Relaxed point defects in Ge3Sn7O20 (Cmmm)

Each is one defect in a periodic cell, named by the atoms that it adds and removes. Nearby atoms may have rearranged, and its site needn't be the most stable one. Unless it was free, the lattice is the bulk crystal's, which may come from another functional.

One O vacancy (Ge12O79Sn28, charge +2), loosely relaxed in r2SCAN:
119
Lattice="6.6061 -6.5857 0 -6.6061 -6.5857 0 0 0 -15.5453" pbc="T T T"
O 0.022 -11.894 -14.218
O 3.289 -8.59 -14.179
O -3.364 -8.521 -14.181
O -0.025 -7.866 -14.188
O -0.025 -5.305 -14.188
O -3.363 -4.65 -14.182
O 3.29 -4.582 -14.179
O 0.025 -1.276 -14.219
Ge -0.014 -9.861 -14.138
Ge 3.278 -6.586 -14.095
Ge -0.013 -3.309 -14.138
Ge -3.143 -6.587 -13.974
O -1.251 -9.865 -12.704
O 1.217 -9.884 -12.702
O -4.498 -6.585 -12.701
O 2.084 -6.586 -12.679
O 4.55 -6.587 -12.709
O -1.25 -3.305 -12.705
O 1.217 -3.288 -12.702
Sn 3.283 -9.886 -12.608
Sn -6.579 -6.585 -12.622
O -2.001 -6.586 -12.592
Sn 0.049 -6.585 -12.592
Sn 3.284 -3.286 -12.608
O 0.016 -11.904 -11.025
Sn -0.011 -9.88 -11.028
O -3.311 -8.601 -11.012
O 3.305 -8.606 -11.018
O 0.025 -7.862 -11.006
Sn -3.308 -6.586 -10.969
Sn 3.336 -6.586 -11.015
O 0.026 -5.309 -11.006
O -3.312 -4.571 -11.012
O 3.304 -4.566 -11.017
Sn -0.012 -3.29 -11.028
O 0.016 -1.267 -11.026
O -1.285 -9.882 -9.407
O 1.275 -9.887 -9.407
Sn 3.297 -9.874 -9.382
Sn -6.6 -6.585 -9.382
O -4.582 -6.586 -9.382
O -2.003 -6.585 -9.395
Sn 0.023 -6.585 -9.38
O 2.043 -6.586 -9.407
O 4.597 -6.585 -9.401
O -1.285 -3.29 -9.407
O 1.276 -3.282 -9.407
Sn 3.297 -3.297 -9.382
O -0.002 -11.892 -7.773
Sn -0.003 -9.88 -7.773
O -3.295 -8.599 -7.773
O 3.302 -8.597 -7.773
O 0.013 -7.866 -7.773
Sn -3.279 -6.586 -7.773
Sn 3.311 -6.586 -7.773
O 0.014 -5.305 -7.773
O -3.296 -4.572 -7.773
O 3.301 -4.574 -7.773
Sn -0.003 -3.291 -7.773
O -0.003 -1.279 -7.773
Sn 3.296 -9.874 -6.164
Sn -6.6 -6.586 -6.164
O -4.582 -6.586 -6.164
O -2.003 -6.585 -6.151
Sn 0.023 -6.586 -6.166
Sn 3.296 -3.297 -6.164
O -1.286 -9.882 -6.139
O 1.275 -9.888 -6.139
O 2.043 -6.586 -6.139
O 4.597 -6.585 -6.145
O -1.286 -3.289 -6.139
O 1.275 -3.282 -6.139
Sn -3.308 -6.586 -4.576
O 0.016 -11.904 -4.52
Sn -0.012 -9.881 -4.518
O -3.311 -8.601 -4.534
O 3.305 -8.606 -4.528
O 0.025 -7.862 -4.54
Sn 3.336 -6.586 -4.53
O 0.026 -5.309 -4.54
O -3.312 -4.571 -4.534
O 3.304 -4.566 -4.528
Sn -0.012 -3.29 -4.518
O 0.015 -1.267 -4.52
O -2.001 -6.586 -2.953
Sn 0.048 -6.585 -2.954
Sn 3.283 -9.886 -2.937
Sn -6.58 -6.586 -2.923
O 2.083 -6.586 -2.866
Sn 3.283 -3.286 -2.937
O -1.251 -9.865 -2.841
O 1.216 -9.884 -2.844
O -4.498 -6.585 -2.845
O 4.549 -6.585 -2.836
O -1.251 -3.307 -2.841
O 1.216 -3.288 -2.844
Ge -3.144 -6.586 -1.571
Ge 3.278 -6.586 -1.45
Ge -0.014 -9.861 -1.407
O 3.289 -8.59 -1.366
O -3.364 -8.521 -1.364
O -0.024 -7.866 -1.357
O -0.025 -5.305 -1.357
O -3.363 -4.65 -1.364
O 3.289 -4.582 -1.366
Ge -0.014 -3.31 -1.407
O 0.023 -11.895 -1.326
O 0.023 -1.277 -1.327
O -1.285 -9.873 0
O 1.249 -9.861 0
Ge 3.282 -9.89 0
O -2.25 -6.586 0
Ge 0.18 -6.585 0
O 2.057 -6.585 0
O 4.469 -6.586 0
Ge 6.279 -6.586 0
O -1.283 -3.297 0
O 1.25 -3.311 0
Ge 3.28 -3.282 0

One interstitial Sn atom (Ge12O80Sn29, charge +4), loosely relaxed in r2SCAN:
121
Lattice="6.6061 -6.5857 0 -6.6061 -6.5857 0 0 0 -15.5453" pbc="T T T"
Sn 4.941 -8.226 -15.536
O 3.372 -8.736 -14.303
O -0.094 -1.13 -14.305
O -3.268 -8.53 -14.155
O -0.062 -7.922 -14.155
O 0.062 -5.407 -14.161
O 3.216 -4.461 -14.162
O 0.054 -11.767 -14.15
Ge -0.083 -9.823 -14.08
Ge -3.246 -6.628 -14.08
Ge 3.104 -6.27 -14.081
O -3.382 -4.683 -14.149
Ge 0.174 -3.6 -14.078
O 4.464 -6.555 -12.786
O -1.186 -3.311 -12.786
O -1.247 -9.887 -12.65
O 1.245 -9.804 -12.709
O -4.572 -6.647 -12.708
O 2.011 -6.598 -12.669
O 1.267 -3.269 -12.667
O -2.081 -6.564 -12.65
Sn 6.558 -6.552 -12.602
Sn -3.281 -3.316 -12.598
Sn -3.284 -9.802 -12.546
Sn -0.043 -6.652 -12.545
O -0.006 -11.894 -11.022
Sn 0.034 -9.884 -10.995
O -3.304 -8.577 -10.972
O 3.358 -8.601 -11.046
O -0.025 -7.875 -10.97
Sn -3.359 -6.569 -10.992
Sn 3.3 -6.582 -11.012
O -0.014 -5.304 -11.026
O -3.323 -4.559 -11.019
O 3.291 -4.562 -11.026
Sn -0.026 -3.284 -11.01
O -0.079 -1.264 -11.046
O -1.282 -9.9 -9.409
O 1.292 -9.868 -9.394
Sn 3.306 -9.868 -9.375
O -4.623 -6.582 -9.394
O -2.045 -6.551 -9.405
Sn -0.023 -6.564 -9.368
O 2.003 -6.601 -9.421
O 4.561 -6.568 -9.404
Sn 6.575 -6.581 -9.374
O -1.287 -3.298 -9.403
O 1.274 -3.264 -9.421
Sn 3.301 -3.301 -9.369
O -0.017 -11.885 -7.774
Sn -0.014 -9.87 -7.774
O -3.301 -8.595 -7.774
O 3.311 -8.588 -7.774
O -0.029 -7.855 -7.773
Sn -3.319 -6.579 -7.774
Sn 3.264 -6.583 -7.773
O 0.017 -5.286 -7.774
O -3.314 -4.565 -7.774
O 3.261 -4.576 -7.774
Sn 0.01 -3.278 -7.775
O -0.034 -1.274 -7.773
O 1.292 -9.868 -6.154
Sn 3.307 -9.868 -6.173
O -4.623 -6.582 -6.153
Sn -0.024 -6.564 -6.179
Sn 6.574 -6.58 -6.172
Sn 3.302 -3.3 -6.179
O -1.282 -9.901 -6.138
O -2.046 -6.55 -6.141
O 2.002 -6.602 -6.127
O 4.56 -6.565 -6.143
O -1.286 -3.299 -6.145
O 1.274 -3.263 -6.128
Sn 0.035 -9.885 -4.552
O -3.303 -8.578 -4.576
O -0.026 -7.875 -4.577
Sn -3.36 -6.569 -4.554
O -0.003 -11.896 -4.523
O 3.359 -8.601 -4.502
Sn 3.299 -6.581 -4.535
O -0.011 -5.305 -4.522
O -3.326 -4.559 -4.528
O 3.287 -4.56 -4.521
Sn -0.026 -3.284 -4.537
O -0.08 -1.264 -4.501
Sn -3.285 -9.803 -3
Sn -0.043 -6.65 -3.001
O -1.247 -9.888 -2.897
O -2.082 -6.564 -2.897
O 2.011 -6.602 -2.876
Sn 6.557 -6.556 -2.943
Sn -3.279 -3.314 -2.948
O 1.266 -3.266 -2.878
O 1.245 -9.801 -2.837
O -4.573 -6.65 -2.838
O 4.464 -6.551 -2.764
O -1.186 -3.315 -2.764
Ge -0.083 -9.823 -1.467
Ge -3.246 -6.629 -1.467
Ge 3.107 -6.273 -1.466
Ge 0.171 -3.595 -1.467
O 0.055 -11.766 -1.398
O -3.266 -8.531 -1.392
O -0.063 -7.921 -1.391
O 0.062 -5.405 -1.384
O -3.384 -4.684 -1.399
O 3.216 -4.463 -1.384
O 3.377 -8.737 -1.239
O -0.1 -1.132 -1.237
Ge 2.87 -10.163 -0.002
O -1.319 -9.883 -0.001
O 1.122 -9.852 -0.001
Ge -3.255 -9.762 -0.001
Ge -0.076 -6.69 -0.001
O -4.451 -6.6 -0.001
O -2.011 -6.569 -0.001
O 1.949 -6.588 -0.001
O 4.348 -6.354 0
Ge -6.2 -6.288 -0.002
O -1.067 -3.513 0.001
O 1.329 -3.28 0

O in place of one Ge atom (Ge11O81Sn28, charge +2), loosely relaxed in r2SCAN:
120
Lattice="6.6061 -6.5857 0 -6.6061 -6.5857 0 0 0 -15.5453" pbc="T T T"
O -0.033 -11.811 -14.417
O -3.287 -8.573 -14.176
O 3.273 -8.563 -14.17
O 0.017 -7.773 -14.165
O -3.273 -4.579 -14.195
O 3.312 -4.591 -14.195
Ge 0.009 -9.593 -14.138
Ge -3.248 -6.584 -14.143
Ge 3.243 -6.566 -14.122
O 0.004 -5.227 -14.148
Ge 0.005 -3.301 -14.086
O 0.015 -1.489 -14.116
O -1.217 -9.871 -12.74
O 1.223 -9.896 -12.742
O -4.552 -6.551 -12.74
O -2.068 -6.58 -12.684
O 2.067 -6.565 -12.672
O 4.555 -6.562 -12.736
Sn 0.004 -0.162 -12.669
Sn -0.002 -6.533 -12.56
O -1.247 -3.359 -12.644
O 1.257 -3.375 -12.642
Sn -3.303 -3.3 -12.607
Sn 3.312 -3.303 -12.607
O -0.002 -11.96 -11.108
Sn 0.002 -9.931 -11.046
O -3.306 -8.608 -11.02
O 3.303 -8.608 -11.018
O 0.007 -7.891 -11.031
Sn -3.329 -6.588 -11.028
Sn 3.335 -6.589 -11.022
O -0.005 -5.328 -10.962
O -3.333 -4.572 -11.015
O 3.352 -4.573 -11.014
Sn 0.005 -3.319 -10.994
O 0.007 -1.313 -10.995
Sn -3.292 -9.887 -9.382
O -1.269 -9.909 -9.419
O 1.275 -9.916 -9.419
O -4.585 -6.592 -9.403
O -2.025 -6.605 -9.415
Sn 0.002 -6.638 -9.375
O 2.03 -6.597 -9.413
O 4.593 -6.6 -9.401
Sn -3.307 -3.302 -9.382
O -1.286 -3.311 -9.392
O 1.293 -3.319 -9.391
Sn 0.004 -0.021 -9.394
O 0 -11.922 -7.773
Sn 0.003 -9.92 -7.773
O -3.284 -8.609 -7.773
O 3.283 -8.609 -7.773
O 0.005 -7.911 -7.773
Sn -3.293 -6.595 -7.773
Sn 3.299 -6.595 -7.773
O -0.002 -5.344 -7.773
O -3.312 -4.583 -7.773
O 3.325 -4.583 -7.773
Sn 0.002 -3.322 -7.773
O 0.008 -1.3 -7.773
Sn -3.292 -9.887 -6.164
Sn 0.002 -6.638 -6.171
Sn -3.307 -3.303 -6.164
O -1.286 -3.311 -6.154
O 1.293 -3.318 -6.155
Sn 0.004 -0.021 -6.151
O -1.269 -9.909 -6.127
O 1.275 -9.916 -6.126
O -4.586 -6.592 -6.142
O -2.026 -6.605 -6.131
O 2.03 -6.597 -6.133
O 4.593 -6.6 -6.145
O -0.005 -5.329 -4.584
Sn 0.005 -3.319 -4.552
O 0.005 -1.312 -4.551
Sn 0.002 -9.93 -4.5
O -3.305 -8.608 -4.526
O 3.301 -8.608 -4.527
O 0.007 -7.891 -4.515
Sn -3.329 -6.588 -4.518
Sn 3.335 -6.589 -4.523
O -3.334 -4.572 -4.53
O 3.351 -4.573 -4.532
O -0.003 -11.959 -4.438
Sn -0.002 -6.533 -2.985
O -2.068 -6.58 -2.861
O 2.066 -6.566 -2.874
O -1.247 -3.362 -2.903
O 1.258 -3.377 -2.904
Sn -3.303 -3.3 -2.939
Sn 3.312 -3.303 -2.939
Sn 0.003 -0.162 -2.877
O -1.217 -9.871 -2.806
O 1.223 -9.897 -2.804
O -4.552 -6.551 -2.805
O 4.554 -6.563 -2.81
Ge 0.005 -3.302 -1.461
Ge 0.009 -9.594 -1.408
O -3.287 -8.573 -1.369
O 3.272 -8.563 -1.376
O 0.017 -7.773 -1.38
Ge -3.248 -6.584 -1.404
Ge 3.243 -6.566 -1.424
O 0.004 -5.227 -1.398
O -3.274 -4.579 -1.35
O 3.311 -4.591 -1.351
O 0.015 -1.491 -1.435
O -0.034 -11.809 -1.132
O -0.216 -12.503 -0.001
O -1.235 -9.791 0
O 1.253 -9.794 0
O 4.416 -6.681 0
O -4.411 -6.557 0
O -1.925 -6.572 0
Ge -0.004 -6.468 -0.001
O 1.954 -6.549 0
Ge -3.251 -3.261 0
O -1.265 -3.308 -0.001
O 1.272 -3.326 -0.001
Ge 3.228 -3.271 0

O in place of one Ge atom (Ge11O81Sn28, charge +1, atomic moments summing to 0.8 μB), loosely relaxed in r2SCAN:
120
Lattice="6.6061 -6.5857 0 -6.6061 -6.5857 0 0 0 -15.5453" pbc="T T T"
O 0.02 -11.786 -14.378
O -3.3 -8.576 -14.171
O 3.29 -8.561 -14.174
O 0.012 -7.783 -14.158
O -3.286 -4.585 -14.19
O 3.331 -4.605 -14.2
Ge 0.009 -9.616 -14.148
Ge -3.242 -6.586 -14.14
Ge 3.205 -6.571 -14.117
O -0.005 -5.239 -14.142
Ge 0.006 -3.303 -14.1
O 0.018 -1.484 -14.122
O -1.218 -9.869 -12.732
O 1.23 -9.885 -12.733
O -4.546 -6.553 -12.731
O -2.07 -6.583 -12.673
O 2.054 -6.568 -12.656
O 4.541 -6.564 -12.74
Sn 0.002 -0.142 -12.693
Sn -0.011 -6.533 -12.564
O -1.246 -3.358 -12.642
O 1.262 -3.383 -12.643
Sn -3.296 -3.305 -12.61
Sn 3.312 -3.307 -12.612
O -0.005 -11.954 -11.104
Sn 0.004 -9.924 -11.052
O -3.305 -8.61 -11.017
O 3.303 -8.609 -11.018
O 0.004 -7.889 -11.024
Sn -3.334 -6.591 -11.03
Sn 3.339 -6.591 -11.027
O -0.008 -5.324 -10.959
O -3.335 -4.575 -11.01
O 3.356 -4.576 -11.011
Sn 0.007 -3.312 -11.009
O 0.006 -1.303 -11.006
Sn -3.292 -9.886 -9.389
O -1.268 -9.909 -9.415
O 1.276 -9.915 -9.416
O -4.587 -6.593 -9.398
O -2.028 -6.605 -9.411
Sn 0.001 -6.633 -9.381
O 2.032 -6.597 -9.411
O 4.591 -6.602 -9.397
Sn -3.305 -3.301 -9.388
O -1.283 -3.306 -9.392
O 1.292 -3.315 -9.391
Sn 0.003 -0.019 -9.404
O 0 -11.923 -7.773
Sn 0.004 -9.917 -7.773
O -3.283 -8.611 -7.773
O 3.282 -8.611 -7.773
O 0.006 -7.905 -7.773
Sn -3.293 -6.595 -7.773
Sn 3.297 -6.595 -7.773
O -0.001 -5.343 -7.773
O -3.31 -4.58 -7.773
O 3.323 -4.58 -7.773
Sn 0.003 -3.317 -7.773
O 0.008 -1.294 -7.773
Sn -3.292 -9.886 -6.157
Sn 0.001 -6.633 -6.164
Sn -3.305 -3.301 -6.157
O -1.283 -3.306 -6.154
O 1.292 -3.315 -6.154
O -1.268 -9.909 -6.131
O 1.275 -9.915 -6.13
O -4.587 -6.594 -6.148
O -2.028 -6.605 -6.135
O 2.031 -6.597 -6.135
O 4.591 -6.602 -6.149
Sn 0.002 -0.019 -6.142
O -0.008 -5.324 -4.587
Sn 0.003 -9.924 -4.494
O -3.306 -8.61 -4.529
O 3.302 -8.608 -4.528
O 0.004 -7.889 -4.522
Sn -3.335 -6.591 -4.515
Sn 3.338 -6.591 -4.519
O -3.336 -4.575 -4.536
O 3.355 -4.576 -4.535
Sn 0.007 -3.312 -4.537
O 0.005 -1.303 -4.54
O -0.005 -11.954 -4.442
Sn -0.011 -6.533 -2.982
O -2.07 -6.583 -2.872
O 2.053 -6.568 -2.89
O -1.246 -3.359 -2.904
O 1.261 -3.382 -2.903
Sn -3.296 -3.306 -2.936
Sn 3.312 -3.307 -2.934
Sn 0.001 -0.141 -2.853
O -1.218 -9.869 -2.814
O 1.23 -9.886 -2.813
O -4.547 -6.554 -2.815
O 4.54 -6.564 -2.806
Ge 0.009 -9.617 -1.398
O -3.3 -8.576 -1.375
O 3.289 -8.561 -1.372
O 0.012 -7.784 -1.388
Ge -3.242 -6.587 -1.406
Ge 3.205 -6.571 -1.429
O -0.005 -5.239 -1.404
O -3.287 -4.585 -1.356
Ge 0.006 -3.304 -1.446
O 0.019 -1.484 -1.425
O 3.331 -4.604 -1.346
O 0.019 -11.785 -1.171
O -0.167 -12.479 -0.001
O -1.24 -9.783 0
O 1.265 -9.775 0
O 4.389 -6.707 -0.001
O -4.41 -6.553 0
O -1.934 -6.577 0
Ge -0.014 -6.474 -0.001
O 1.934 -6.548 0
Ge -3.244 -3.277 0
O -1.266 -3.32 -0.001
O 1.275 -3.343 -0.001
Ge 3.23 -3.271 0

Ge in place of one O atom (Ge13O79Sn28, charge +6), loosely relaxed in r2SCAN:
120
Lattice="6.6061 -6.5857 0 -6.6061 -6.5857 0 0 0 -15.5453" pbc="T T T"
O -3.477 -8.759 -14.339
O 0.377 -1.103 -14.349
O 0.013 -11.786 -14.157
O 3.264 -8.509 -14.152
O 0.072 -7.89 -14.193
O -0.142 -5.421 -14.239
O -3.202 -4.443 -14.177
Ge 0.09 -9.826 -14.075
Ge 3.342 -6.61 -14.053
O 3.454 -4.693 -14.149
Ge -0.139 -3.579 -14.089
Ge -3.312 -6.172 -13.867
O 1.19 -3.398 -12.779
O 1.263 -9.883 -12.66
O -1.239 -9.775 -12.736
O -2.045 -6.651 -12.733
O 4.601 -6.69 -12.698
O 2.099 -6.532 -12.683
O -1.255 -3.223 -12.704
Sn 0.016 -13.133 -12.572
Sn 0.052 -6.631 -12.561
O -4.537 -6.477 -12.639
Sn 3.278 -3.311 -12.602
Sn 3.298 -9.757 -12.521
O -3.364 -8.59 -11.059
O -0.047 -11.879 -11.015
Sn -0.033 -9.872 -10.993
O 3.284 -8.552 -10.958
O 0.027 -7.861 -10.997
Sn 3.343 -6.551 -10.976
O -0.055 -5.306 -11.047
O -3.226 -4.562 -11.045
O 3.369 -4.55 -11.032
Sn 0.021 -3.284 -11.005
O 0.097 -1.268 -11.047
Sn -3.27 -6.584 -10.933
Sn -3.297 -9.867 -9.374
O 1.293 -9.915 -9.421
O -1.286 -9.82 -9.393
Sn -6.588 -6.573 -9.373
O -1.988 -6.627 -9.385
Sn 0.032 -6.563 -9.369
O 4.614 -6.602 -9.395
O -4.572 -6.53 -9.396
O 2.04 -6.509 -9.409
Sn -3.292 -3.293 -9.366
O 1.296 -3.329 -9.417
O -1.27 -3.242 -9.417
O -0.01 -11.877 -7.774
Sn 0.027 -9.864 -7.774
O -3.352 -8.585 -7.774
O 3.274 -8.587 -7.774
O 0.076 -7.85 -7.774
Sn -3.288 -6.581 -7.774
Sn 3.32 -6.572 -7.774
O -0.029 -5.284 -7.774
O -3.243 -4.573 -7.774
O 3.345 -4.56 -7.774
Sn 0.008 -3.275 -7.774
O 0.063 -1.269 -7.774
Sn -3.297 -9.867 -6.173
O -1.286 -9.82 -6.156
Sn -6.588 -6.573 -6.175
O -1.988 -6.626 -6.162
Sn 0.032 -6.562 -6.179
O 4.614 -6.601 -6.153
O -4.572 -6.53 -6.153
Sn -3.293 -3.292 -6.183
O 1.292 -9.914 -6.127
O 2.04 -6.51 -6.14
O 1.295 -3.328 -6.132
O -1.269 -3.242 -6.131
Sn -0.035 -9.871 -4.556
O 3.285 -8.552 -4.589
O 0.026 -7.86 -4.551
Sn -3.27 -6.584 -4.615
Sn 3.342 -6.551 -4.572
O -0.046 -11.878 -4.533
O -3.365 -8.589 -4.489
O -0.054 -5.306 -4.501
O -3.227 -4.562 -4.504
O 3.368 -4.55 -4.515
Sn 0.021 -3.284 -4.542
O 0.095 -1.268 -4.501
Sn 0.016 -13.133 -2.976
Sn 3.297 -9.758 -3.027
Sn 0.051 -6.631 -2.988
O 1.262 -9.882 -2.889
O 4.6 -6.689 -2.85
O -4.537 -6.477 -2.909
O 2.099 -6.532 -2.866
Sn 3.277 -3.31 -2.946
O -1.24 -9.775 -2.812
O -2.045 -6.65 -2.815
O 1.19 -3.398 -2.769
O -1.256 -3.224 -2.845
Ge -3.313 -6.175 -1.682
Ge 0.09 -9.826 -1.473
Ge 3.342 -6.61 -1.496
Ge -0.139 -3.579 -1.46
O 0.013 -11.786 -1.391
O 3.264 -8.509 -1.397
O 0.071 -7.889 -1.355
O 3.453 -4.692 -1.398
O -3.202 -4.445 -1.371
O -0.142 -5.421 -1.309
O -3.477 -8.756 -1.21
O 0.377 -1.103 -1.199
Ge -2.868 -10.158 -0.001
O 1.334 -9.872 -0.002
O -1.116 -9.839 -0.002
Ge 3.267 -9.703 -0.002
Ge -4.863 -8.278 -0.002
Ge 0.378 -6.686 -0.001
O 4.555 -6.653 -0.002
O -3.943 -6.577 -0.001
O 2.155 -6.515 -0.002
Ge 6.302 -6.332 -0.002
O 1.101 -3.41 -0.002
O -1.309 -3.22 -0.002

Ge in place of one O atom (Ge13O79Sn28, charge +5, atomic moments summing to 0.7 μB), loosely relaxed in r2SCAN:
120
Lattice="6.6061 -6.5857 0 -6.6061 -6.5857 0 0 0 -15.5453" pbc="T T T"
O -4.301 -6.499 -15.54
O -3.483 -8.712 -14.341
O 0.29 -1.158 -14.333
O -0.018 -11.786 -14.153
O 3.274 -8.524 -14.158
O 0.064 -7.885 -14.192
O -0.105 -5.403 -14.229
O -3.219 -4.47 -14.178
Ge 0.08 -9.824 -14.081
Ge 3.342 -6.622 -14.056
O 3.43 -4.678 -14.149
Ge -0.139 -3.558 -14.089
Ge -3.243 -6.264 -13.969
O 1.194 -3.375 -12.774
O 1.253 -9.879 -12.664
O -1.247 -9.767 -12.734
O 4.611 -6.677 -12.701
O -2.021 -6.615 -12.676
O -4.496 -6.487 -12.684
O 2.102 -6.538 -12.684
O -1.256 -3.243 -12.694
Sn -6.554 -6.557 -12.586
Sn 0.05 -6.626 -12.559
Sn 3.273 -3.302 -12.604
Sn 3.293 -9.792 -12.538
O -3.366 -8.591 -11.054
O -0.029 -11.881 -11.024
Sn -0.029 -9.871 -10.998
O 3.289 -8.562 -10.977
O 0.049 -7.862 -10.992
Sn -3.274 -6.575 -10.96
Sn 3.352 -6.558 -10.988
O -0.019 -5.301 -11.036
O -3.243 -4.554 -11.027
O 3.364 -4.552 -11.033
Sn 0.023 -3.282 -11.007
O 0.1 -1.266 -11.045
Sn -3.297 -9.865 -9.377
O 1.29 -9.91 -9.418
O -1.283 -9.825 -9.396
Sn -6.578 -6.57 -9.376
O -1.985 -6.62 -9.397
Sn 0.039 -6.563 -9.371
O 4.622 -6.6 -9.4
O -4.563 -6.534 -9.396
O 2.053 -6.517 -9.409
Sn -3.294 -3.285 -9.369
O 1.296 -3.321 -9.411
O -1.268 -3.239 -9.417
O -0.009 -11.875 -7.774
Sn 0.026 -9.862 -7.774
O -3.338 -8.583 -7.774
O 3.281 -8.583 -7.774
O 0.072 -7.849 -7.775
Sn -3.271 -6.576 -7.773
Sn 3.33 -6.569 -7.774
O -0.022 -5.283 -7.775
O -3.241 -4.566 -7.774
O 3.351 -4.557 -7.774
Sn 0.007 -3.272 -7.774
O 0.062 -1.265 -7.774
Sn -3.296 -9.864 -6.17
O -1.283 -9.825 -6.152
Sn -6.577 -6.57 -6.17
O -1.984 -6.62 -6.152
Sn 0.04 -6.563 -6.178
O -4.562 -6.535 -6.151
Sn -3.293 -3.284 -6.178
O 1.291 -9.91 -6.132
O 4.624 -6.6 -6.15
O 2.054 -6.517 -6.14
O 1.296 -3.32 -6.138
O -1.267 -3.238 -6.132
Sn -0.028 -9.871 -4.551
O 3.291 -8.561 -4.571
O 0.054 -7.862 -4.559
Sn -3.272 -6.575 -4.586
Sn 3.356 -6.559 -4.56
O -0.025 -11.881 -4.524
O -3.366 -8.592 -4.495
O -0.013 -5.299 -4.516
O -3.244 -4.554 -4.523
O 3.366 -4.552 -4.515
Sn 0.025 -3.281 -4.542
O 0.103 -1.266 -4.502
Sn 3.293 -9.794 -3.011
Sn -6.544 -6.556 -2.961
Sn 0.054 -6.625 -2.994
O 1.253 -9.879 -2.884
O -2.01 -6.612 -2.887
O -4.485 -6.488 -2.853
O 2.105 -6.538 -2.865
Sn 3.274 -3.303 -2.944
O -1.255 -3.244 -2.856
O -1.247 -9.767 -2.815
O 4.617 -6.676 -2.847
O 1.194 -3.375 -2.773
Ge -3.219 -6.269 -1.572
Ge 0.08 -9.824 -1.468
Ge 3.345 -6.622 -1.494
Ge -0.139 -3.56 -1.46
O -0.016 -11.785 -1.394
O 3.275 -8.523 -1.392
O 0.065 -7.885 -1.358
O 3.432 -4.679 -1.399
O -3.22 -4.468 -1.37
O -0.103 -5.404 -1.321
O -3.484 -8.716 -1.204
O 0.292 -1.156 -1.212
Ge -2.891 -10.145 -0.001
O 1.316 -9.869 -0.001
O -1.135 -9.837 -0.001
Ge 3.267 -9.745 -0.003
Ge -4.908 -8.256 0
Ge 0.357 -6.674 -0.003
O 4.546 -6.633 -0.001
O 2.148 -6.529 -0.002
Ge 6.302 -6.333 -0.001
O 1.116 -3.403 -0.001
O -1.305 -3.242 -0.002

Sn in place of one O atom (Ge12O79Sn29, charge +6), loosely relaxed in r2SCAN:
120
Lattice="6.6061 -6.5857 0 -6.6061 -6.5857 0 0 0 -15.5453" pbc="T T T"
O -3.339 -8.806 -14.309
O 0.223 -1.071 -14.318
O 0.029 -11.766 -14.155
O 0.06 -7.904 -14.186
O -0.212 -5.46 -14.236
O -3.202 -4.394 -14.155
Ge 0.111 -9.826 -14.067
O 3.27 -8.485 -14.144
O 3.456 -4.713 -14.146
Ge -0.171 -3.626 -14.086
Ge 3.32 -6.602 -14.046
Ge -3.251 -6.111 -13.842
O 1.19 -3.389 -12.807
O -1.217 -9.803 -12.718
O 4.581 -6.668 -12.679
O -2.035 -6.64 -12.686
O -4.529 -6.51 -12.689
O 2.082 -6.53 -12.675
O -1.258 -3.241 -12.689
Sn 0.002 -13.123 -12.569
O 1.276 -9.864 -12.649
Sn 3.3 -3.324 -12.596
Sn 3.301 -9.726 -12.507
Sn 0.048 -6.646 -12.548
O -3.37 -8.594 -11.057
O -0.017 -11.88 -11.008
Sn -0.021 -9.873 -10.984
O 0.029 -7.864 -10.983
Sn 3.33 -6.545 -10.968
O -0.029 -5.304 -11.045
O -3.253 -4.562 -11.049
O 3.352 -4.549 -11.022
Sn 0.039 -3.282 -11.01
O 0.102 -1.265 -11.048
O 3.288 -8.544 -10.938
Sn -3.295 -6.588 -10.932
Sn -3.296 -9.864 -9.37
O 1.297 -9.911 -9.411
O -1.285 -9.83 -9.393
Sn -6.59 -6.577 -9.37
O -1.993 -6.617 -9.396
Sn 0.028 -6.559 -9.366
O 4.614 -6.588 -9.397
O -4.576 -6.54 -9.383
O 2.037 -6.513 -9.397
Sn -3.288 -3.299 -9.362
O -1.265 -3.251 -9.427
O 1.296 -3.32 -9.409
O -0.008 -11.878 -7.774
Sn 0.025 -9.864 -7.774
O -3.336 -8.583 -7.774
O 3.292 -8.59 -7.774
O 0.058 -7.849 -7.774
Sn -3.274 -6.582 -7.773
Sn 3.325 -6.574 -7.773
O -0.038 -5.282 -7.774
O -3.236 -4.577 -7.773
O 3.342 -4.56 -7.773
Sn 0 -3.276 -7.774
O 0.045 -1.272 -7.774
Sn -3.297 -9.864 -6.177
O -1.285 -9.83 -6.154
Sn -6.59 -6.577 -6.178
O -1.993 -6.617 -6.151
Sn 0.028 -6.559 -6.181
O 4.614 -6.588 -6.15
O -4.576 -6.54 -6.164
Sn -3.288 -3.298 -6.185
O 1.297 -9.911 -6.136
O 2.037 -6.513 -6.15
O -1.266 -3.251 -6.121
O 1.296 -3.32 -6.139
Sn -0.022 -9.873 -4.564
O 3.288 -8.543 -4.609
O 0.029 -7.864 -4.564
Sn -3.295 -6.587 -4.615
Sn 3.33 -6.545 -4.58
O -0.017 -11.879 -4.539
O -3.37 -8.594 -4.49
O -0.03 -5.303 -4.503
O -3.254 -4.562 -4.499
O 3.351 -4.548 -4.525
Sn 0.038 -3.282 -4.538
O 0.101 -1.265 -4.5
Sn 0.001 -13.123 -2.978
Sn 3.3 -9.727 -3.041
Sn 0.048 -6.645 -3
O 1.275 -9.864 -2.899
O 4.581 -6.667 -2.868
O -2.035 -6.639 -2.861
O -4.529 -6.51 -2.858
O 2.082 -6.53 -2.873
Sn 3.3 -3.323 -2.95
O -1.259 -3.241 -2.86
O -1.218 -9.803 -2.83
O 1.19 -3.388 -2.741
Ge -3.252 -6.113 -1.706
Ge 0.111 -9.826 -1.481
Ge 3.32 -6.602 -1.503
Ge -0.171 -3.625 -1.463
O 0.029 -11.766 -1.393
O 3.269 -8.485 -1.404
O 0.058 -7.903 -1.362
O 3.454 -4.712 -1.402
O -3.203 -4.395 -1.392
O -0.212 -5.459 -1.313
O -3.339 -8.803 -1.239
O 0.223 -1.072 -1.23
Ge -2.812 -10.193 -0.001
O -1.072 -9.872 -0.001
O 1.359 -9.853 -0.001
Ge 3.273 -9.671 -0.002
Sn -4.863 -8.259 -0.001
Ge 0.352 -6.707 -0.002
O 4.511 -6.628 -0.002
O -3.741 -6.527 -0.001
O 2.122 -6.515 -0.001
Ge 6.237 -6.285 -0.002
O 1.049 -3.534 -0.002
O -1.336 -3.23 -0.002
